Relaxed point defects in Y3Si6N11 (P4bm)

Each is one defect in a periodic cell, named by the atoms that it adds and removes. Nearby atoms may have rearranged, and its site needn't be the most stable one. Unless it was free, the lattice is the bulk crystal's, which may come from another functional.

One interstitial H atom (HN88Si48Y24, atomic moments summing to 0.7 μB), loosely relaxed in r2SCAN:
161
Lattice="0 9.8995 -9.7006 9.8995 0 -9.7006 -9.8995 0 -9.7006" pbc="T T T"
H 0.016 9.889 -26.899
N 0.785 8.094 -25.796
N -1.814 9.111 -25.794
Y 1.816 6.747 -24.176
Y -3.155 8.081 -24.177
Si -1.178 6.129 -23.916
Si 3.77 8.722 -23.916
N 0.001 4.951 -23.762
N -4.948 9.898 -23.763
N -0.786 7.687 -23.264
N 2.211 9.111 -23.263
Si -2.887 5.738 -21.547
Si 4.161 7.013 -21.546
Si -0.79 7.838 -21.546
Si 2.062 9.108 -21.545
N 3.154 5.737 -20.959
N -4.163 6.745 -20.959
N 0.785 8.104 -20.956
N -1.792 9.117 -20.956
N 1.507 3.445 -20.754
N -1.508 6.458 -20.752
N -6.455 8.392 -20.753
N 3.443 8.393 -20.752
Y -1.806 3.143 -19.341
Y 1.808 6.758 -19.339
Y -3.141 8.092 -19.34
Y 6.757 8.094 -19.341
Si 1.182 3.777 -19.064
Si -1.179 6.13 -19.063
Si -6.122 8.717 -19.064
Si 3.77 8.721 -19.063
N 0.001 4.954 -18.911
N -4.944 9.896 -18.913
N 0.792 2.222 -18.414
N 2.739 4.174 -18.416
N -2.736 5.733 -18.415
N -5.727 7.159 -18.415
N 4.167 7.163 -18.415
N -0.784 7.689 -18.415
N -7.677 9.108 -18.414
N 2.212 9.116 -18.415
Si -2.059 0.792 -16.698
Si 0.792 2.058 -16.698
Si -4.16 2.889 -16.697
Si 2.887 4.162 -16.696
Si -2.888 5.74 -16.697
Si 7.012 5.738 -16.697
Si -5.74 7.011 -16.696
Si 4.159 7.012 -16.697
Si -0.791 7.839 -16.697
Si 9.104 7.843 -16.699
Si -7.841 9.109 -16.699
Si 2.062 9.109 -16.697
N 1.813 0.789 -16.094
N -0.786 1.806 -16.092
N -5.735 3.157 -16.106
N 4.166 3.161 -16.105
N -3.157 4.166 -16.106
N 6.745 4.163 -16.105
N -6.743 5.734 -16.105
N 3.154 5.737 -16.105
N -4.165 6.743 -16.105
N 5.733 6.739 -16.105
N 0.784 8.106 -16.107
N -1.794 9.116 -16.106
N -3.44 1.511 -15.902
N 1.509 3.442 -15.902
N -1.508 6.458 -15.903
N 8.389 6.459 -15.902
N -6.46 8.389 -15.901
N 3.443 8.392 -15.903
Y -4.95 4.95 -14.551
Y 4.95 4.95 -14.552
Y -0.001 0.001 -14.532
Y -6.757 1.809 -14.489
Y 3.154 1.819 -14.475
Y 8.092 3.142 -14.488
Y -1.817 3.153 -14.476
Y 1.807 6.758 -14.488
Y -3.143 8.092 -14.489
Si -3.77 1.178 -14.216
Si 6.129 1.178 -14.215
Si -8.722 3.771 -14.215
Si 1.177 3.771 -14.215
Si -1.179 6.129 -14.215
Si 3.77 8.722 -14.215
N 4.948 0.002 -14.063
N -0.002 4.95 -14.061
N -2.212 0.789 -13.563
N 0.785 2.213 -13.563
N -4.17 2.736 -13.565
N 5.727 2.735 -13.566
N -7.165 4.172 -13.566
N 2.735 4.17 -13.564
N -2.735 5.728 -13.566
N 7.164 5.73 -13.564
N -5.73 7.164 -13.564
N 4.172 7.164 -13.566
N -0.784 7.686 -13.567
N 2.213 9.115 -13.566
Si -2.062 0.792 -11.845
Si 7.835 0.79 -11.848
Si -9.11 2.065 -11.848
Si 0.79 2.063 -11.845
Si -4.162 2.887 -11.846
Si 5.738 2.887 -11.847
Si -7.013 4.162 -11.847
Si 2.887 4.162 -11.846
Si -2.888 5.738 -11.847
Si 4.161 7.013 -11.847
Si -0.79 7.835 -11.848
Si 2.064 9.109 -11.848
N -8.103 0.787 -11.262
N 1.792 0.783 -11.256
N -0.784 1.795 -11.254
N 9.112 1.798 -11.262
N -5.736 3.158 -11.257
N 4.163 3.155 -11.259
N -3.155 4.163 -11.259
N 6.742 4.164 -11.257
N 3.157 5.736 -11.257
N -4.164 6.741 -11.256
N 0.787 8.101 -11.262
N -1.797 9.113 -11.263
N -3.443 1.507 -11.052
N 6.455 1.508 -11.053
N 1.508 3.442 -11.052
N -1.507 6.455 -11.053
Y 0 0 -9.702
Y -4.95 4.949 -9.702
Y 4.95 4.95 -9.701
Y -6.758 1.806 -9.641
Y 3.141 1.808 -9.64
Y -1.808 3.142 -9.638
Y 1.806 6.757 -9.64
Si -3.77 1.179 -9.363
Si 6.122 1.182 -9.363
Si 1.179 3.77 -9.362
Si -1.182 6.123 -9.363
N 4.945 0.002 -9.212
N -0.001 4.946 -9.21
N -2.211 0.784 -8.715
N 7.678 0.793 -8.713
N 0.784 2.211 -8.714
N -4.167 2.736 -8.714
N 5.727 2.741 -8.715
N 2.736 4.167 -8.715
N -2.74 5.724 -8.715
N -0.795 7.678 -8.714
Si -2.062 0.791 -6.996
Si 0.79 2.062 -6.996
Si -4.16 2.888 -6.996
Si 2.887 4.16 -6.996
N 1.794 0.784 -6.405
N -0.785 1.794 -6.405
N -3.443 1.507 -6.203
N 1.507 3.442 -6.203
Y 0 0 -4.851
N -2.214 0.784 -3.866
N 0.783 2.214 -3.866
Y -0.001 0 -0.009

One interstitial Al atom (AlN44Si24Y12, charge +3), loosely relaxed in r2SCAN:
81
Lattice="0 0 9.7006 9.8995 0 0 0 9.8995 0" pbc="T T T"
Y 8.1 3.2 0.069
Y 1.763 6.76 0.062
Y 6.783 8.072 0.064
Si 1.141 3.819 0.326
Si 6.052 1.248 0.393
Si 8.713 6.145 0.356
Si 3.711 8.804 0.396
N 9.884 4.985 0.554
N 7.607 0.723 0.947
N 0.753 2.226 0.91
N 5.861 2.879 0.925
N 2.738 4.192 0.911
N 2.08 8.997 0.925
N 4.637 0.323 0.965
N 7.146 5.756 0.986
N 4.24 7.251 0.951
N 9.095 7.715 0.985
Si 0.857 2.052 2.642
Si 5.81 2.981 2.631
Si 2.904 4.1 2.643
Si 1.979 9.061 2.632
Si 7.853 0.754 2.66
Si 7.01 5.777 2.706
Si 4.196 6.998 2.662
Si 9.069 7.854 2.704
Al 4.038 0.943 3.011
N 2.078 0.828 3.093
N 4.146 2.905 3.108
N 9.192 1.683 3.264
N 6.727 4.212 3.34
N 3.252 5.668 3.26
N 5.746 6.779 3.301
N 0.729 8.164 3.338
N 8.046 9.101 3.299
N 6.439 1.522 3.383
N 1.463 3.492 3.375
N 3.419 8.398 3.392
N 8.388 6.47 3.5
N 4.655 0.3 4.872
Y 8.157 3.178 4.926
Y 4.978 4.988 4.876
Y 1.782 6.715 4.902
Y 6.783 8.06 4.927
Y 9.852 9.876 4.887
Si 6.079 1.252 5.083
Si 1.194 3.764 5.063
Si 3.701 8.778 5.081
Si 8.736 6.122 5.174
N 0.014 4.946 5.281
N 7.518 0.672 5.813
N 0.721 2.257 5.791
N 5.713 2.751 5.831
N 2.702 4.229 5.79
N 7.188 5.703 5.834
N 4.293 7.345 5.813
N 9.144 7.671 5.836
N 2.204 9.151 5.831
Y 3.157 1.788 5.978
Si 7.709 0.743 7.544
Si 0.645 2.161 7.518
Si 2.799 4.309 7.516
Si 7.026 5.733 7.549
Si 4.217 7.146 7.541
Si 5.703 2.898 7.554
Si 9.121 7.831 7.551
Si 2.058 9.151 7.554
N 1.802 0.907 7.983
N 4.047 3.146 7.981
N 8.983 1.809 8.075
N 3.156 5.869 8.076
N 5.762 6.764 8.129
N 0.794 8.162 8.148
N 8.092 9.096 8.13
N 6.694 4.161 8.15
N 6.261 1.405 8.343
N 1.409 3.55 8.297
N 3.549 8.59 8.346
N 8.41 6.446 8.357
Y 9.822 0 9.671
Y 3.035 1.911 9.675
Y 4.958 5.031 9.668

One interstitial Al atom (AlN44Si24Y12, charge +1), loosely relaxed in r2SCAN:
81
Lattice="0 0 9.7006 9.8995 0 0 0 9.8995 0" pbc="T T T"
Y 3.111 1.875 0.014
Y 8.119 3.201 0.105
Y 1.777 6.763 0.102
Y 6.791 8.087 0.092
Si 6.129 1.236 0.32
Si 1.179 3.798 0.334
Si 8.736 6.142 0.327
Si 3.739 8.748 0.32
N 0.01 4.971 0.503
N 4.855 0.12 0.757
N 7.674 0.785 0.961
N 0.775 2.238 0.971
N 5.757 2.793 0.953
N 2.741 4.2 0.97
N 7.188 5.719 0.975
N 4.197 7.203 0.961
N 9.164 7.689 0.976
N 2.179 9.108 0.955
Si 7.915 0.815 2.676
Si 0.767 2.092 2.695
Si 5.77 2.928 2.674
Si 2.886 4.214 2.695
Si 7.045 5.657 2.693
Si 4.16 6.959 2.675
Si 9.217 7.831 2.695
Si 2.051 9.108 2.675
Al 5.291 9.582 2.684
N 1.759 0.783 3.269
N 9.078 1.913 3.297
N 4.198 3.227 3.273
N 6.885 4.067 3.294
N 3.053 5.805 3.294
N 5.665 6.481 3.295
N 0.904 8.004 3.304
N 8.387 9.208 3.294
N 6.332 1.372 3.369
N 3.606 8.543 3.368
N 1.54 3.439 3.492
N 8.368 6.507 3.484
Y 6.787 8.084 4.659
Y 0.03 0.012 4.868
Y 3.118 1.858 4.899
Y 4.964 4.948 4.871
Y 8.16 3.211 5.055
Y 1.763 6.725 5.058
N 4.888 0.09 5.235
Si 6.13 1.203 5.179
Si 1.179 3.798 5.159
Si 8.718 6.157 5.175
Si 3.773 8.747 5.179
N 0.002 4.976 5.309
N 7.674 0.8 5.812
N 0.758 2.259 5.823
N 5.744 2.752 5.812
N 2.717 4.226 5.822
N 7.19 5.701 5.826
N 4.182 7.205 5.81
N 9.177 7.685 5.824
N 2.227 9.138 5.811
Si 7.82 0.791 7.541
Si 0.759 2.103 7.542
Si 5.733 2.899 7.538
Si 2.873 4.223 7.541
Si 7.032 5.737 7.543
Si 4.188 7.059 7.539
Si 9.141 7.847 7.541
Si 2.082 9.146 7.538
N 1.766 0.818 8.116
N 9.07 1.846 8.12
N 4.16 3.217 8.113
N 6.771 4.148 8.132
N 3.132 5.81 8.12
N 5.747 6.732 8.135
N 0.829 8.11 8.129
N 8.145 9.131 8.135
N 6.371 1.447 8.317
N 1.502 3.477 8.34
N 8.41 6.469 8.342
N 3.532 8.505 8.318
Y 0.001 0.014 9.672
Y 4.965 4.983 9.673

One interstitial Al atom (AlN88Si48Y24, charge +2, atomic moments summing to 0.5 μB), relaxed in r2SCAN:
161
Lattice="0 9.8995 -9.7006 9.8995 0 -9.7006 -9.8995 0 -9.7006" pbc="T T T"
N 0.823 8.065 -25.763
N -1.761 9.103 -25.803
Y -3.145 8.094 -24.206
Y -0.011 9.897 -24.24
Y 1.745 6.693 -24.048
Si -1.181 6.131 -23.911
Si 3.739 8.715 -23.92
N -4.947 9.896 -23.762
N 0.004 4.946 -23.735
N -0.758 7.673 -23.26
N 2.22 9.128 -23.271
Si -2.875 5.723 -21.54
Si 4.173 7.027 -21.547
Si -0.774 7.825 -21.541
Si 2.071 9.115 -21.538
N 3.139 5.762 -20.98
N 0.807 8.091 -20.964
N -4.147 6.728 -20.943
N -1.779 9.096 -20.944
N 3.477 8.425 -20.766
N 1.501 3.449 -20.749
N -1.495 6.445 -20.747
N -6.364 8.485 -20.74
Y 0.012 9.895 -19.406
Y -1.807 3.139 -19.315
Y 1.811 6.757 -19.315
Y -3.101 8.051 -19.334
Y 6.766 8.084 -19.339
Si 1.174 3.776 -19.057
Si -1.165 6.115 -19.061
Si 3.78 8.721 -19.057
Si -6.155 8.714 -19.031
N 0.004 4.945 -18.883
N 4.957 9.892 -18.885
N 0.781 2.213 -18.417
N 2.736 4.168 -18.417
N -2.725 5.718 -18.42
N -5.725 7.156 -18.423
N 4.171 7.156 -18.418
N -0.768 7.675 -18.42
N -7.725 9.083 -18.424
N 2.218 9.117 -18.418
Si -2.054 0.777 -16.697
Si 0.794 2.054 -16.697
Si -4.144 2.878 -16.697
Si 2.895 4.156 -16.697
Si -2.874 5.692 -16.703
Si 7.031 5.71 -16.683
Si -5.752 6.944 -16.716
Si 4.172 7.004 -16.696
Si -0.743 7.824 -16.703
Si 9.139 7.818 -16.684
Si -7.879 9.099 -16.714
Si 2.072 9.094 -16.696
Al -4.788 9.738 -16.478
N 1.817 0.776 -16.116
N -0.772 1.773 -16.098
N 4.173 3.133 -16.116
N -5.716 3.204 -16.104
N -3.092 4.117 -16.112
N 6.785 4.126 -16.063
N 3.176 5.722 -16.098
N -6.83 5.779 -16.078
N -4.207 6.608 -16.105
N 5.746 6.71 -16.102
N 0.832 8.042 -16.112
N -1.659 9.157 -16.106
N -6.33 8.505 -16.027
N -3.444 1.485 -15.904
N 1.526 3.424 -15.892
N 8.409 6.44 -15.897
N -1.534 6.484 -15.897
N 3.466 8.393 -15.904
Y -3.092 8.042 -14.588
Y -6.747 1.798 -14.516
Y -1.794 3.128 -14.461
Y -4.93 4.924 -14.535
Y 4.952 4.961 -14.54
Y 1.821 6.745 -14.46
Y 0.026 9.88 -14.535
N 4.881 0.068 -14.385
Y 3.087 1.863 -14.445
Y 8.156 3.205 -14.348
Si -3.769 1.167 -14.214
Si 6.134 1.211 -14.219
Si -8.711 3.761 -14.216
Si 1.165 3.785 -14.215
Si -1.174 6.124 -14.212
Si 3.783 8.719 -14.213
N -0.003 4.953 -14.082
N -2.218 0.761 -13.552
N 0.761 2.229 -13.56
N -4.172 2.719 -13.557
N 5.721 2.73 -13.571
N -7.17 4.187 -13.566
N 2.721 4.189 -13.56
N -2.725 5.709 -13.566
N 7.176 5.708 -13.559
N -5.705 7.202 -13.577
N 4.189 7.168 -13.551
N -0.759 7.675 -13.566
N 2.231 9.121 -13.557
Si -2.085 0.764 -11.831
Si 7.823 0.777 -11.846
Si -9.127 2.071 -11.847
Si 0.76 2.076 -11.839
Si -4.176 2.864 -11.839
Si 5.734 2.879 -11.838
Si -7.021 4.177 -11.847
Si 2.874 4.19 -11.839
Si -2.873 5.711 -11.846
Si 4.186 7.035 -11.831
Si -0.761 7.823 -11.846
Si 2.086 9.126 -11.839
N -8.124 0.795 -11.253
N 1.776 0.793 -11.268
N 9.088 1.81 -11.279
N -5.745 3.175 -11.253
N 4.157 3.174 -11.268
N -3.144 4.126 -11.256
N 6.759 4.142 -11.263
N -4.158 6.718 -11.262
N 0.823 8.094 -11.256
N -1.769 9.108 -11.263
N -0.822 1.797 -11.248
N 3.152 5.772 -11.249
N 6.424 1.473 -11.065
N -3.535 1.414 -11.039
N 1.497 3.453 -11.045
N -1.496 6.446 -11.047
Y -6.797 1.847 -9.664
Y 4.954 4.938 -9.705
Y -4.942 4.96 -9.711
Y -0.01 9.892 -9.711
Y 3.144 1.806 -9.64
Y -1.783 3.171 -9.612
Y 1.779 6.733 -9.612
Si 6.128 1.17 -9.357
Si 1.181 3.768 -9.35
Si -1.176 6.125 -9.354
Si -3.764 1.206 -9.33
N 0.003 4.947 -9.193
N -5.009 0.059 -8.805
N -2.207 0.775 -8.722
N 7.693 0.779 -8.718
N 0.77 2.212 -8.706
N 5.732 2.731 -8.718
N -4.134 2.775 -8.724
N 2.737 4.18 -8.707
N -2.727 5.708 -8.704
N -0.758 7.676 -8.704
Si -1.994 0.802 -7.016
Si 0.766 2.073 -6.985
Si -4.149 2.929 -7.014
Si 2.877 4.184 -6.986
N 1.746 0.767 -6.403
N -0.829 1.879 -6.377
N -3.556 1.381 -6.327
N 1.514 3.436 -6.196
N -2.253 0.756 -3.877
N 0.763 2.22 -3.865

One interstitial Cl atom (ClN44Si24Y12, charge -1), loosely relaxed in r2SCAN:
81
Lattice="0 0 9.7006 9.8995 0 0 0 9.8995 0" pbc="T T T"
Y 4.957 4.94 0.003
Y 6.756 8.085 0.037
Y 9.898 9.882 0.002
Y 8.096 3.133 0.077
Y 1.807 6.745 0.075
N 5.08 9.761 0.213
Si 6.151 1.16 0.303
Si 1.181 3.759 0.335
Si 8.716 6.124 0.336
Si 3.781 8.69 0.302
N 9.897 4.939 0.474
N 7.694 0.777 0.989
N 0.788 2.2 0.98
N 5.803 2.741 0.977
N 2.739 4.157 0.981
N 7.155 5.739 0.98
N 4.161 7.146 0.988
N 9.1 7.685 0.981
N 2.2 9.043 0.974
Cl 3.996 0.944 2.407
Si 7.835 0.834 2.71
Si 0.738 2.043 2.697
Si 5.781 2.944 2.708
Si 2.898 4.202 2.697
Si 6.995 5.754 2.698
Si 4.106 7.003 2.709
Si 9.088 7.845 2.698
Si 1.998 9.061 2.707
N 1.502 0.661 3.346
N 9.053 1.91 3.263
N 4.28 3.437 3.346
N 6.829 4.186 3.291
N 3.036 5.784 3.268
N 5.689 6.729 3.291
N 0.758 8.009 3.287
N 8.115 9.152 3.293
N 6.499 1.577 3.546
N 1.572 3.368 3.489
N 8.34 6.501 3.504
N 3.362 8.34 3.546
Y 3.137 1.807 4.735
Y 8.081 3.152 4.915
Y 4.957 4.978 4.875
Y 1.79 6.761 4.913
Y 6.745 8.096 4.895
Y 9.863 9.885 4.877
Si 6.125 1.184 5.199
Si 1.185 3.756 5.17
Si 8.714 6.127 5.167
Si 3.756 8.714 5.199
N -0.001 4.942 5.262
N 4.958 9.881 5.327
N 7.678 0.768 5.841
N 0.772 2.213 5.829
N 5.74 2.742 5.845
N 2.729 4.163 5.83
N 7.166 5.735 5.838
N 4.175 7.162 5.841
N 9.109 7.674 5.837
N 2.197 9.098 5.844
Si 7.847 0.793 7.55
Si 0.794 2.047 7.542
Si 2.892 4.146 7.542
Si 4.148 6.992 7.549
Si 5.758 2.903 7.552
Si 7.012 5.741 7.552
Si 9.099 7.829 7.552
Si 2.038 9.082 7.551
N 1.772 0.756 8.138
N 9.126 1.788 8.143
N 4.185 3.171 8.14
N 6.76 4.174 8.145
N 3.15 5.715 8.142
N 5.722 6.726 8.14
N 0.766 8.083 8.146
N 8.109 9.116 8.136
N 6.497 1.546 8.338
N 1.521 3.418 8.349
N 8.39 6.451 8.345
N 3.393 8.341 8.339
Y 3.136 1.804 9.694

One interstitial Cl atom (ClN44Si24Y12, charge +1), loosely relaxed in r2SCAN:
81
Lattice="0 0 9.7006 9.8995 0 0 0 9.8995 0" pbc="T T T"
Y 4.951 4.952 0.043
Y -0.001 9.899 0.043
Y 3.142 1.812 0.095
Y 8.102 3.149 0.087
Y 1.803 6.749 0.09
Y 6.759 8.09 0.098
N 4.943 0.005 0.326
Si 6.144 1.194 0.364
Si 1.18 3.771 0.37
Si 8.722 6.128 0.371
Si 3.755 8.704 0.367
N -0.001 4.947 0.488
N 7.67 0.747 1.034
N 0.774 2.218 1.029
N 5.708 2.724 1.034
N 2.731 4.181 1.028
N 7.169 5.721 1.03
N 4.207 7.178 1.036
N 9.132 7.678 1.03
N 2.225 9.143 1.035
Si 7.839 0.773 2.738
Si 0.767 2.072 2.741
Si 5.726 2.891 2.738
Si 2.876 4.187 2.741
Si 7.025 5.715 2.743
Si 4.177 7.011 2.739
Si 9.135 7.824 2.742
Si 2.061 9.121 2.739
N 1.765 0.788 3.341
N 9.087 1.809 3.338
N 4.16 3.188 3.339
N 6.76 4.137 3.341
N 3.141 5.764 3.34
N 5.741 6.713 3.345
N 0.813 8.089 3.343
N 8.137 9.108 3.342
N 6.402 1.452 3.501
N 1.505 3.445 3.548
N 8.397 6.453 3.549
N 3.5 8.448 3.502
Y 3.096 1.856 4.909
Y 4.952 4.953 4.89
Y 6.806 8.044 4.913
Y 0.002 9.898 4.889
Y 8.15 3.197 4.963
Y 1.754 6.701 4.967
Si 6.208 1.258 5.187
Si 1.183 3.768 5.241
Si 8.722 6.127 5.242
Si 3.696 8.646 5.188
N 4.949 0.006 5.37
N 0.002 4.947 5.398
N 7.696 0.8 5.879
N 0.794 2.207 5.873
N 5.75 2.748 5.879
N 2.742 4.161 5.873
N 7.161 5.741 5.875
N 4.153 7.156 5.879
N 9.111 7.688 5.874
N 2.204 9.098 5.878
Cl 4.944 0.006 7.144
Si 7.879 0.826 7.607
Si 0.829 2.041 7.595
Si 5.777 2.928 7.607
Si 2.907 4.125 7.595
Si 6.994 5.777 7.595
Si 4.125 6.972 7.607
Si 9.075 7.856 7.595
Si 2.022 9.072 7.607
N 1.815 0.756 8.182
N 9.164 1.796 8.184
N 4.192 3.137 8.18
N 6.747 4.214 8.186
N 3.154 5.688 8.186
N 5.709 6.765 8.181
N 0.738 8.102 8.187
N 8.086 9.14 8.179
N 1.537 3.413 8.393
N 8.364 6.487 8.395
N 6.591 1.64 8.45
N 3.309 8.257 8.453

One interstitial Cl atom (ClN44Si24Y12, atomic moments summing to 0.8 μB), loosely relaxed in r2SCAN:
81
Lattice="0 0 9.7006 9.8995 0 0 0 9.8995 0" pbc="T T T"
Y 6.758 8.08 0.035
Y 8.104 3.148 0.064
Y 1.794 6.734 0.063
Si 6.153 1.183 0.303
Si 1.18 3.762 0.335
Si 8.716 6.124 0.339
Si 3.758 8.686 0.301
N 5.027 9.813 0.256
N 9.898 4.942 0.484
N 7.683 0.769 0.987
N 0.784 2.202 0.978
N 5.8 2.752 0.975
N 2.739 4.156 0.979
N 7.154 5.74 0.981
N 4.175 7.159 0.987
N 9.099 7.686 0.982
N 2.185 9.034 0.97
Cl 4.015 0.902 2.387
Si 7.834 0.814 2.707
Si 0.753 2.056 2.692
Si 5.783 2.936 2.703
Si 2.891 4.19 2.694
Si 6.997 5.758 2.698
Si 4.122 7.004 2.706
Si 9.078 7.846 2.698
Si 2.011 9.057 2.697
N 1.592 0.697 3.332
N 9.084 1.85 3.279
N 4.252 3.366 3.341
N 6.798 4.189 3.297
N 3.071 5.766 3.272
N 5.7 6.737 3.295
N 0.744 8.064 3.298
N 8.094 9.137 3.296
N 6.503 1.573 3.535
N 1.557 3.385 3.49
N 8.355 6.486 3.5
N 3.364 8.332 3.539
Y 3.147 1.814 4.853
Y 8.08 3.153 4.923
Y 4.953 4.978 4.878
Y 1.789 6.766 4.917
Y 6.744 8.091 4.911
Y 9.862 9.886 4.887
Si 6.128 1.181 5.192
Si 1.181 3.762 5.171
Si 8.714 6.125 5.169
Si 3.757 8.714 5.192
N 0.001 4.944 5.275
N 4.948 9.893 5.32
N 7.679 0.767 5.838
N 0.78 2.212 5.828
N 5.73 2.736 5.838
N 2.731 4.16 5.83
N 7.167 5.726 5.836
N 4.171 7.162 5.837
N 9.111 7.674 5.836
N 2.202 9.115 5.837
Si 7.844 0.787 7.549
Si 0.785 2.054 7.544
Si 5.751 2.898 7.547
Si 2.887 4.156 7.545
Si 4.153 6.996 7.547
Si 2.041 9.089 7.546
Si 7.015 5.736 7.551
Si 9.104 7.825 7.551
N 1.768 0.762 8.131
N 9.114 1.794 8.138
N 4.179 3.171 8.131
N 6.758 4.165 8.141
N 3.15 5.725 8.14
N 5.728 6.729 8.135
N 0.776 8.08 8.139
N 8.111 9.112 8.136
N 6.475 1.523 8.33
N 1.514 3.426 8.347
N 8.391 6.449 8.348
N 3.417 8.366 8.327
Y 3.131 1.811 9.676
Y 4.959 4.946 9.696
Y 9.893 9.878 9.693

One interstitial Ag atom (AgN44Si24Y12, charge +1), loosely relaxed in r2SCAN:
81
Lattice="0 0 9.7006 9.8995 0 0 0 9.8995 0" pbc="T T T"
Y 3.119 1.833 0.021
Y 6.766 8.086 0.02
Y 8.107 3.173 0.068
Y 1.78 6.745 0.067
Si 6.145 1.21 0.296
Si 1.172 3.781 0.342
Si 8.715 6.136 0.341
Si 3.741 8.707 0.297
N 4.94 0.012 0.419
N 9.895 4.96 0.487
N 7.681 0.798 0.981
N 0.774 2.222 0.986
N 5.739 2.748 0.981
N 2.731 4.177 0.985
N 7.156 5.741 0.985
N 4.155 7.172 0.98
N 9.11 7.696 0.984
N 2.204 9.118 0.979
Ag 4.928 0.023 2.644
Si 7.864 0.81 2.698
Si 0.784 2.072 2.704
Si 5.748 2.93 2.699
Si 2.88 4.167 2.704
Si 7.007 5.748 2.704
Si 4.142 6.987 2.698
Si 9.103 7.844 2.703
Si 2.021 9.104 2.697
N 1.781 0.783 3.292
N 9.107 1.828 3.305
N 4.169 3.17 3.293
N 6.763 4.173 3.308
N 3.124 5.744 3.305
N 5.719 6.745 3.295
N 0.779 8.089 3.306
N 8.107 9.132 3.295
N 6.438 1.503 3.493
N 1.51 3.441 3.505
N 8.378 6.474 3.503
N 3.447 8.412 3.493
Y 9.894 0.012 4.853
Y 3.115 1.834 4.938
Y 4.943 4.959 4.853
Y 6.77 8.083 4.934
Y 8.11 3.174 4.96
Y 1.777 6.741 4.957
Si 6.133 1.193 5.224
Si 1.172 3.78 5.187
Si 8.716 6.135 5.184
Si 3.758 8.719 5.224
N 9.895 4.959 5.343
N 4.952 0 5.364
N 7.695 0.801 5.832
N 0.77 2.226 5.836
N 5.729 2.753 5.832
N 2.727 4.178 5.836
N 7.162 5.734 5.835
N 4.147 7.156 5.832
N 9.117 7.689 5.833
N 2.198 9.125 5.831
Si 7.843 0.803 7.549
Si 5.737 2.906 7.549
Si 4.148 7.008 7.55
Si 2.045 9.115 7.549
Si 0.778 2.074 7.555
Si 2.877 4.173 7.555
Si 7.009 5.743 7.553
Si 9.108 7.842 7.551
N 1.778 0.79 8.135
N 9.106 1.812 8.148
N 4.162 3.174 8.134
N 6.747 4.17 8.145
N 3.139 5.745 8.148
N 5.724 6.742 8.133
N 0.781 8.105 8.143
N 8.108 9.126 8.131
N 6.446 1.51 8.32
N 3.44 8.405 8.321
N 1.505 3.446 8.354
N 8.38 6.471 8.353
Y 9.891 0.008 9.693
Y 4.944 4.958 9.695

One interstitial Ag atom (AgN44Si24Y12, charge +3), loosely relaxed in r2SCAN:
81
Lattice="0 0 9.7006 9.8995 0 0 0 9.8995 0" pbc="T T T"
Y 3.12 1.854 0.003
Y 6.815 8.054 -0.001
Y 8.15 3.189 0.09
Y 1.781 6.719 0.088
Si 6.171 1.207 0.329
Si 1.185 3.782 0.338
Si 8.745 6.123 0.337
Si 3.763 8.698 0.33
N 0.016 4.953 0.516
N 4.972 9.897 0.727
N 7.728 0.808 0.952
N 0.777 2.223 0.975
N 5.753 2.758 0.952
N 2.744 4.19 0.974
N 7.185 5.717 0.973
N 4.168 7.143 0.953
N 9.155 7.682 0.973
N 2.209 9.107 0.953
Si 7.933 0.802 2.655
Si 0.783 2.08 2.693
Si 5.761 2.968 2.654
Si 2.889 4.189 2.693
Si 7.042 5.718 2.692
Si 4.168 6.937 2.656
Si 9.152 7.826 2.691
Si 2 9.106 2.656
Ag 4.968 0.003 2.895
N 1.777 0.776 3.272
N 9.103 1.849 3.328
N 4.193 3.196 3.272
N 6.816 4.136 3.322
N 3.117 5.768 3.326
N 5.737 6.709 3.272
N 0.83 8.057 3.327
N 8.156 9.13 3.268
N 6.423 1.459 3.39
N 3.51 8.447 3.39
N 1.539 3.43 3.5
N 8.393 6.476 3.499
Y 0.019 0.005 4.857
Y 3.096 1.875 4.91
Y 4.965 4.955 4.856
Y 6.839 8.033 4.906
N 4.967 0 4.998
Y 8.184 3.221 5.06
Y 1.752 6.686 5.063
Si 6.182 1.218 5.174
Si 1.191 3.779 5.172
Si 8.741 6.127 5.171
Si 3.748 8.685 5.175
N 0.018 4.955 5.337
N 7.665 0.733 5.823
N 0.76 2.239 5.823
N 5.696 2.701 5.823
N 2.731 4.212 5.823
N 7.202 5.691 5.82
N 4.229 7.201 5.823
N 9.17 7.668 5.821
N 2.268 9.178 5.822
Si 0.765 2.09 7.545
Si 2.878 4.205 7.545
Si 7.053 5.7 7.543
Si 9.168 7.815 7.544
Si 7.831 0.767 7.554
Si 5.728 2.866 7.554
Si 4.202 7.039 7.553
Si 2.105 9.141 7.553
N 1.77 0.806 8.123
N 9.073 1.826 8.11
N 4.161 3.197 8.119
N 6.784 4.111 8.111
N 3.15 5.794 8.115
N 5.77 6.709 8.118
N 0.861 8.081 8.106
N 8.163 9.1 8.121
N 6.365 1.401 8.314
N 1.506 3.463 8.344
N 8.425 6.443 8.342
N 3.567 8.502 8.316
Y 0.019 0.002 9.665
Y 4.965 4.952 9.666
